Relaxed point defects in Hf5N2 (C2/c)

Each is one defect in a periodic cell, named by the atoms that it adds and removes. Nearby atoms may have rearranged, and its site needn't be the most stable one. Unless it was free, the lattice is the bulk crystal's, which may come from another functional.

One N vacancy (Hf60N23), relaxed in r2SCAN:
83
Lattice="3.0547 0 -11.8016 8.6277 -8.2537 -5.8961 -8.6277 -8.2537 5.8961" pbc="T T T"
Hf 6.483 -10.591 -13.924
Hf 6.479 -5.09 -13.928
N 8.477 -9.611 -13.583
N 5.498 -12.373 -12.964
N 5.5 -6.868 -12.969
Hf 7.493 -7.839 -12.624
Hf 4.516 -14.169 -12.061
Hf 4.566 -8.671 -12.021
Hf 4.566 -3.166 -12.016
Hf 5.713 -11.428 -10.974
Hf 5.718 -5.921 -10.976
N 7.713 -6.888 -10.626
Hf 2.653 -16.079 -10.353
Hf 2.678 -10.517 -10.322
Hf 2.672 -5.007 -10.323
N 4.738 -9.635 -10.023
N 4.734 -4.139 -10.019
Hf 6.729 -8.669 -9.676
Hf 3.816 -13.296 -9.106
Hf 3.8 -7.834 -9.072
Hf 3.806 -2.32 -9.077
Hf 0.779 -14.172 -8.628
Hf 0.784 -8.669 -8.625
Hf 0.783 -3.161 -8.636
Hf 4.944 -10.582 -8.028
Hf -2.137 -7.842 -8.032
Hf 4.949 -5.086 -8.023
N -0.15 -12.372 -7.683
N 6.944 -9.616 -7.683
N -0.15 -6.863 -7.682
Hf 1.912 -11.506 -7.381
Hf 1.908 -5.993 -7.382
Hf 1.902 -0.494 -7.374
N 3.977 -12.385 -7.074
N -3.135 -9.608 -7.071
N 3.97 -6.866 -7.069
Hf -1.137 -10.598 -6.727
Hf 5.972 -7.841 -6.721
Hf -1.141 -5.082 -6.735
Hf 3.03 -14.165 -6.113
Hf 3.035 -8.663 -6.12
Hf 3.037 -3.161 -6.123
Hf 0.023 -13.346 -5.681
Hf 0.018 -7.844 -5.68
Hf 0.016 -2.342 -5.684
Hf 4.188 -11.422 -5.078
Hf -2.929 -8.707 -5.067
Hf 4.192 -5.92 -5.074
N -0.914 -9.628 -4.725
N 6.19 -6.882 -4.724
N -0.92 -4.132 -4.747
Hf 1.146 -16.018 -4.423
Hf 1.144 -10.512 -4.425
Hf 1.142 -5.012 -4.419
N 3.204 -9.646 -4.118
N 3.204 -4.142 -4.122
Hf -1.899 -11.428 -3.786
Hf 5.195 -8.666 -3.777
Hf -1.849 -5.885 -3.745
Hf 2.274 -13.349 -3.171
Hf 2.27 -7.844 -3.168
Hf 2.271 -2.345 -3.168
Hf -0.751 -14.161 -2.729
Hf -0.776 -8.654 -2.73
Hf -0.746 -3.159 -2.735
Hf -3.651 -7.868 -2.076
N -1.684 -12.363 -1.784
N -1.66 -6.854 -1.758
Hf 0.386 -11.503 -1.474
Hf 0.383 -5.984 -1.482
Hf 0.389 -0.484 -1.459
N -4.661 -9.627 -1.172
Hf -2.657 -10.585 -0.817
Hf -2.661 -5.082 -0.838
Hf -1.501 -13.343 0.221
Hf -1.517 -7.849 0.222
Hf -1.516 -2.339 0.207
Hf -4.434 -8.668 0.823
N -2.439 -9.651 1.18
N -2.443 -4.137 1.164
N -5.419 -6.893 1.78
Hf -3.43 -11.422 2.124
Hf -3.423 -5.917 2.122
